Relaxed surfaces of Mn3Sb (Pm-3m)

Miller indices refer to the conventional cell with roughly a = 3.8 Å. A slab's termination, or an adsorbate's site, needn't be the most stable one. Unless it was free, the lattice is the bulk crystal's, which may come from another functional.

A (111) slab with O added as an adsorbate (36 Mn, 1 O and 12 Sb atoms, net moment 34.6 μB), relaxed in RPBE with the first 24 atoms held:
49
Lattice="8.2922 4.8853 0 -8.2922 4.8853 0 0 0 21.1173" pbc="T T F"
Sb -5.528 3.377 5.532
Sb 0 3.377 5.532
Sb 5.528 3.377 5.532
Mn -1.363 0.912 5.95
Mn 1.363 0.912 5.95
Mn -4.127 5.797 5.95
Mn -1.401 5.797 5.95
Mn 1.401 5.797 5.95
Mn 4.127 5.797 5.95
Mn -2.764 3.484 6.028
Mn 2.764 3.484 6.028
Mn 0 8.369 6.028
Mn 0 1.804 8.081
Mn -6.881 4.151 8.145
Mn -4.175 4.151 8.145
Mn -1.353 4.151 8.145
Mn 1.353 4.151 8.145
Mn 4.175 4.151 8.145
Mn 6.881 4.151 8.145
Mn -2.764 6.69 8.081
Mn 2.764 6.69 8.081
Sb -2.764 1.734 8.24
Sb 2.764 1.734 8.24
Sb 0 6.619 8.24
Sb 0.012 0.224 10.393
Sb -2.777 5.11 10.393
Sb 2.764 5.073 10.381
Mn -4.18 2.665 10.452
Mn -1.363 2.692 10.456
Mn 1.347 2.687 10.486
Mn 4.181 2.687 10.486
Mn -0.013 5.026 10.513
Mn 5.541 5.026 10.513
Mn 1.416 7.55 10.452
Mn -1.402 7.577 10.456
Mn -5.528 5.04 10.596
Mn -1.448 1.061 12.65
Mn -2.802 3.343 12.572
Mn -1.316 5.946 12.65
Mn 0.038 8.229 12.572
Mn 2.764 3.321 12.701
Mn 1.351 5.866 12.656
Mn 4.177 5.866 12.656
Mn 1.349 0.982 12.791
Mn -4.113 5.868 12.791
Sb -5.528 3.325 13.048
Sb -0.081 3.482 13.037
Sb 5.61 3.482 13.037
O 2.764 1.82 13.809

A (111) slab with O added as an adsorbate (36 Mn, 1 O and 12 Sb atoms, net moment 34.4 μB), relaxed in RPBE with the first 24 atoms held:
49
Lattice="8.2922 4.8853 0 -8.2922 4.8853 0 0 0 21.1173" pbc="T T F"
Sb -5.528 3.377 5.532
Sb 0 3.377 5.532
Sb 5.528 3.377 5.532
Mn -1.363 0.912 5.95
Mn 1.363 0.912 5.95
Mn -4.127 5.797 5.95
Mn -1.401 5.797 5.95
Mn 1.401 5.797 5.95
Mn 4.127 5.797 5.95
Mn -2.764 3.484 6.028
Mn 2.764 3.484 6.028
Mn 0 8.369 6.028
Mn 0 1.804 8.081
Mn -6.881 4.151 8.145
Mn -4.175 4.151 8.145
Mn -1.353 4.151 8.145
Mn 1.353 4.151 8.145
Mn 4.175 4.151 8.145
Mn 6.881 4.151 8.145
Mn -2.764 6.69 8.081
Mn 2.764 6.69 8.081
Sb -2.764 1.734 8.24
Sb 2.764 1.734 8.24
Sb 0 6.619 8.24
Sb -0.011 0.214 10.372
Sb -2.764 5.096 10.351
Sb 2.775 5.099 10.372
Mn -4.173 2.707 10.485
Mn -1.355 2.707 10.485
Mn 1.37 2.671 10.474
Mn 4.186 2.672 10.471
Mn -5.532 5.031 10.537
Mn 0.004 5.031 10.537
Mn -1.421 7.557 10.471
Mn 1.394 7.556 10.474
Mn 5.528 5.039 10.552
Mn 2.811 3.334 12.571
Mn -0.047 8.219 12.571
Mn 1.395 0.994 12.658
Mn -1.391 1.085 12.674
Mn 1.369 5.88 12.658
Mn 4.155 5.97 12.674
Mn -2.764 3.46 12.767
Mn -4.18 5.916 12.768
Mn -1.348 5.916 12.768
Sb -5.631 3.396 13.033
Sb 0.102 3.396 13.033
Sb 5.528 3.567 13.08
O -2.764 5.071 13.79

A (111) slab (36 Mn and 12 Sb atoms, net moment 33.8 μB), relaxed in RPBE with the first 24 atoms held:
48
Lattice="8.2922 4.8853 0 -8.2922 4.8853 0 0 0 21.1173" pbc="T T F"
Sb -5.528 3.377 5.532
Sb 0 3.377 5.532
Sb 5.528 3.377 5.532
Mn -1.363 0.912 5.95
Mn 1.363 0.912 5.95
Mn -4.127 5.797 5.95
Mn -1.401 5.797 5.95
Mn 1.401 5.797 5.95
Mn 4.127 5.797 5.95
Mn -2.764 3.484 6.028
Mn 2.764 3.484 6.028
Mn 0 8.369 6.028
Mn 0 1.804 8.081
Mn -6.881 4.151 8.145
Mn -4.175 4.151 8.145
Mn -1.353 4.151 8.145
Mn 1.353 4.151 8.145
Mn 4.175 4.151 8.145
Mn 6.881 4.151 8.145
Mn -2.764 6.69 8.081
Mn 2.764 6.69 8.081
Sb -2.764 1.734 8.24
Sb 2.764 1.734 8.24
Sb 0 6.619 8.24
Sb 0.002 0.217 10.38
Sb -2.766 5.102 10.38
Sb 2.764 5.104 10.374
Mn -4.173 2.681 10.474
Mn -1.354 2.682 10.473
Mn 1.358 2.688 10.476
Mn 4.17 2.688 10.476
Mn -5.528 5.026 10.536
Mn -0.001 5.027 10.532
Mn 5.529 5.027 10.532
Mn -1.41 7.567 10.473
Mn 1.409 7.567 10.474
Mn -2.764 3.353 12.601
Mn 2.764 3.353 12.598
Mn 0 8.238 12.601
Mn -1.411 1.032 12.673
Mn 1.398 1.036 12.673
Mn -4.162 5.921 12.673
Mn -1.353 5.917 12.673
Mn 1.361 5.913 12.667
Mn 4.167 5.913 12.667
Sb -5.528 3.449 13.083
Sb -0.003 3.448 13.093
Sb 5.531 3.448 13.093
